Relaxed surfaces of Ra2CdO3 (Cmc21)

Miller indices refer to the conventional cell with roughly a = 13.3 Å, b = 6.0 Å, c = 6.4 Å. A slab's termination, or an adsorbate's site, needn't be the most stable one. Unless it was free, the lattice is the bulk crystal's, which may come from another functional.

A (100) slab (6 Cd, 18 O and 12 Ra atoms), relaxed in r2SCAN+rVV10 with the first 12 atoms held:
36
Lattice="5.9305 0 0 0 6.2238 0 0 0 33.5439" pbc="T T F"
O 1.005 2.701 14.682
O 4.926 5.813 14.682
Ra 4.251 3.062 14.776
Ra 1.68 6.174 14.776
O 3.163 1.517 16.772
Cd 1.411 2.915 16.772
O 2.768 4.629 16.772
Cd 4.52 6.027 16.772
Ra 4.251 3.062 18.768
Ra 1.68 6.174 18.768
O 1.005 2.701 18.862
O 4.926 5.813 18.862
Ra 1.414 3.031 7.848
Ra 4.517 6.143 7.848
O 3.921 2.479 7.997
O 2.009 5.591 7.997
O 0.514 1.824 9.929
O 5.416 4.936 9.929
Cd 4.484 2.952 9.999
Cd 1.446 6.064 9.999
Ra 4.575 0.014 12.059
O 4.055 2.736 12.117
Ra 1.355 3.126 12.059
O 1.876 5.848 12.117
O 4.055 2.736 21.427
O 1.876 5.848 21.427
Ra 4.575 0.014 21.485
Ra 1.355 3.126 21.485
Cd 4.484 2.952 23.545
Cd 1.446 6.064 23.545
O 0.514 1.824 23.615
O 5.416 4.936 23.615
O 3.921 2.479 25.547
O 2.009 5.591 25.547
Ra 1.414 3.031 25.696
Ra 4.517 6.143 25.696
